Relaxed structures: Zn(0001) on N-ended Ta2N(−12−11) (ε-Fe2N structure)

The metal film is strained to fit the substrate, and the learned potential PET-MAD placed it. DFT then relaxed the substrate's upper half and the film's two nearest planes, with the rest of the film rigid.

The substrate's slab alone (12 N and 24 Ta atoms), relaxed in r2SCAN+rVV10:
36
Lattice="1.4244 7.0747 0 -7.2167 0 0 0 0 27.5177" pbc="T T F"
N -0.21 1.796 5.5
N -4.072 6.513 5.501
Ta 0.049 3.865 5.649
Ta -1.993 6.359 5.649
Ta -5.259 1.602 5.676
Ta -2.342 1.981 5.88
Ta -4.311 4.387 5.88
Ta 1.061 6.776 5.95
N -0.458 5.533 6.813
Ta -0.057 1.908 7.843
Ta -1.964 4.3 7.81
Ta -3.933 6.641 7.844
N -2.204 2.166 7.97
N -4.104 4.486 7.971
Ta -2.381 0.018 8.198
Ta -4.323 2.368 8.208
Ta -6.243 4.736 8.197
N -5.792 1.166 9.18
Ta -1.997 2.312 10.129
Ta -3.92 4.66 10.129
Ta 1.393 7.049 10.199
N -2.152 0.176 10.375
N -6.044 4.93 10.375
Ta -4.29 0.447 10.511
Ta -6.2 2.781 10.511
Ta -0.96 5.122 10.54
N -2.482 3.876 11.488
Ta -3.983 2.647 12.395
Ta -1.989 0.345 12.537
Ta -5.846 5.056 12.537
Ta -0.924 3.037 12.612
Ta -2.998 5.569 12.612
N -4.13 0.566 12.834
Ta -6.307 0.745 12.796
N -6.052 2.914 12.834
N 0.907 6.651 13.644

The strained film alone (32 Zn atoms), relaxed in r2SCAN+rVV10:
32
Lattice="1.4244 7.0747 0 -7.2167 0 0 0 0 27.5177" pbc="T T F"
Zn -5.193 0.167 15.722
Zn -0.504 1.051 15.722
Zn -3.032 1.935 15.722
Zn -5.56 2.82 15.722
Zn -0.872 3.704 15.722
Zn -3.4 4.588 15.722
Zn -5.928 5.473 15.722
Zn -1.24 6.357 15.722
Zn -2.063 0.755 18.04
Zn -4.592 1.64 18.04
Zn 0.097 2.524 18.04
Zn -2.431 3.408 18.04
Zn -4.96 4.293 18.04
Zn -0.271 5.177 18.04
Zn -2.799 6.061 18.04
Zn -5.327 6.946 18.04
Zn -5.181 0.154 20.302
Zn -0.493 1.038 20.302
Zn -3.021 1.923 20.302
Zn -5.549 2.807 20.302
Zn -0.861 3.691 20.302
Zn -3.389 4.576 20.302
Zn -5.917 5.46 20.302
Zn -1.229 6.344 20.302
Zn -2.056 0.744 22.672
Zn -4.584 1.628 22.672
Zn 0.105 2.512 22.672
Zn -2.424 3.397 22.672
Zn -4.952 4.281 22.672
Zn -0.263 5.165 22.672
Zn -2.791 6.05 22.672
Zn -5.32 6.934 22.672
